Relaxed surfaces of ThZrAs2 (R-3m)

Miller indices refer to the conventional cell with roughly a = 4.0 Å, c = 20.1 Å. A slab's termination, or an adsorbate's site, needn't be the most stable one. Unless it was free, the lattice is the bulk crystal's, which may come from another functional.

A (10-14) slab (10 As, 5 Th and 5 Zr atoms), relaxed in r2SCAN:
20
Lattice="4.0677 0 0 0 8.0825 0 0 0 27.2705" pbc="T T F"
As 0 4.15 7.676
As 0 7.917 7.803
Th 2.034 1.978 7.985
Zr 2.034 6.044 8.157
Th 0 3.999 10.747
Zr 0 8.012 10.681
As 2.034 6.149 10.752
As 2.034 1.835 10.861
As 0 0.112 13.523
Zr 2.034 1.994 13.635
Th 2.034 6.035 13.635
As 0 3.877 13.747
As 2.034 2.153 16.41
As 2.034 5.922 16.519
Th 0 8.072 16.524
Zr 0 4.058 16.589
Zr 2.034 6.027 19.114
Th 2.034 2.01 19.285
As 0 4.153 19.467
As 0 7.921 19.594
